Relaxed structures from a DFT study of gaseous GaMe2(SiMe3); name: dimethyl(trimethylsilyl)gallium

They can include metastable forms and fragments. An ion may have rearranged or come apart. Learned potentials proposed many of the starting structures.

The neutral form of GaMe2(SiMe3) (5 C, 1 Ga, 15 H and 1 Si atoms, singlet), relaxed in ωB97X-D3(BJ):
22
pbc="F F F"
Ga -1.016 0.935 0.14
C -1.324 1.942 1.816
H -2.34 1.742 2.199
H -0.604 1.705 2.614
H -1.273 3.026 1.618
C -2.301 1.322 -1.316
H -2.262 2.393 -1.577
H -3.332 1.12 -0.977
H -2.12 0.741 -2.233
C 2.193 -0.275 1.056
Si 0.764 -0.662 -0.107
C 0.119 -2.385 0.306
C 1.409 -0.687 -1.875
H 2.634 0.711 0.838
H 1.858 -0.265 2.105
H 2.992 -1.03 0.963
H -0.708 -2.677 -0.362
H 0.921 -3.133 0.194
H -0.249 -2.441 1.343
H 2.199 -1.448 -1.995
H 0.602 -0.921 -2.588
H 1.836 0.288 -2.163

The cation of GaMe2(SiMe3) (5 C, 1 Ga, 15 H and 1 Si atoms, charge +1, doublet), relaxed in ωB97X-D3(BJ):
22
pbc="F F F"
Ga -1.226 1.003 0.187
C -1.156 1.596 2.031
H -2.054 2.187 2.27
H -1.103 0.729 2.707
H -0.261 2.215 2.192
C -2.177 1.007 -1.502
H -1.56 1.488 -2.276
H -3.124 1.559 -1.399
H -2.39 -0.024 -1.822
C 2.128 0.004 1.052
Si 0.858 -0.608 -0.146
C -0.038 -2.158 0.351
C 1.285 -0.467 -1.941
H 2.493 1.009 0.791
H 1.749 0.016 2.084
H 2.994 -0.681 1.02
H -0.88 -2.391 -0.319
H 0.679 -2.996 0.281
H -0.398 -2.122 1.39
H 2.099 -1.182 -2.16
H 0.433 -0.722 -2.588
H 1.65 0.537 -2.202

The anion of GaMe2(SiMe3) (5 C, 1 Ga, 15 H and 1 Si atoms, charge -1, doublet), relaxed in ωB97X-D3(BJ):
22
pbc="F F F"
Ga -0.108 -1.109 -1.208
C -2.072 -1.12 -1.75
H -2.245 -1.768 -2.627
H -2.725 -1.475 -0.934
H -2.398 -0.097 -2.022
C 1.024 -0.379 -2.736
H 2.094 -0.325 -2.47
H 0.69 0.642 -3.004
H 0.933 -1.006 -3.64
C 2.054 0.081 1.453
Si 0.247 0.101 0.854
C -0.765 -0.58 2.315
C -0.2 1.961 0.817
H 2.718 0.533 0.697
H 2.177 0.64 2.398
H 2.396 -0.955 1.615
H -0.51 -1.636 2.503
H -0.582 -0.007 3.242
H -1.845 -0.536 2.092
H 0.396 2.488 0.053
H -0.016 2.448 1.793
H -1.263 2.1 0.559
